Relaxed structures from a DFT study of a free-standing (001) film of 4 cation layers cut from polar orthorhombic (Pca21) HfO2; polar axis c, with 1 × (OH⁻ added on the positive face and H⁺ added on the negative face) per 26 Å² cell

They can include metastable forms, forms that only their symmetry keeps from distorting, and reference structures, such as a clean host or a free molecule. Many lattices were held, and may come from another functional. Learned potentials proposed many of the starting structures, and made any amorphous part.

A film (2 H, 8 Hf and 17 O atoms), relaxed in r2SCAN+rVV10:
27
Lattice="5.0147 0 0 0 5.2247 0 0 0 24.7" pbc="T T F"
H 1.442 2.049 6.98
O 2.158 1.38 7.086
O 0.357 3.284 7.696
O 4.408 0.504 8.148
Hf 3.737 2.322 8.351
Hf 1.194 5.054 8.361
O 2.678 3.846 9.326
O 2.209 1.244 9.597
O 4.549 2.028 10.286
O 0.444 4.571 10.289
Hf 3.651 0.161 10.733
Hf 1.375 2.762 10.807
O 2.753 3.949 11.952
O 2.31 1.336 12.07
O 4.619 0.614 12.647
O 0.448 3.227 12.706
Hf 3.754 2.373 13.32
Hf 1.334 5.035 13.261
O 2.725 3.851 14.436
O 2.292 1.21 14.554
O 4.67 1.905 15.234
O 0.335 4.51 15.2
Hf 1.49 2.813 15.74
Hf 3.546 0.073 15.791
O 2.61 4.009 16.944
O 2.42 1.449 17.09
H 2.835 2.05 17.72

A film (2 H, 8 Hf and 17 O atoms), relaxed in r2SCAN+rVV10:
27
Lattice="5.0147 0 0 0 5.2247 0 0 0 24.7" pbc="T T F"
H 1.453 2.045 7.024
O 2.168 1.377 7.13
O 0.369 3.28 7.748
O 4.419 0.502 8.191
Hf 3.745 2.318 8.398
Hf 1.204 5.052 8.408
O 2.69 3.845 9.377
O 2.22 1.242 9.641
O 4.558 2.022 10.334
O 0.453 4.571 10.338
Hf 3.658 0.158 10.783
Hf 1.382 2.759 10.853
O 2.765 3.942 12.004
O 2.318 1.329 12.108
O 4.625 0.611 12.708
O 0.456 3.223 12.749
Hf 1.341 5.027 13.314
Hf 3.753 2.378 13.359
O 2.737 3.845 14.492
O 2.308 1.226 14.582
O 0.351 4.498 15.242
O 4.668 1.909 15.312
Hf 3.56 0.087 15.803
Hf 1.507 2.815 15.833
O 2.586 4.065 16.993
O 2.358 1.396 17.15
H 1.956 0.693 17.676
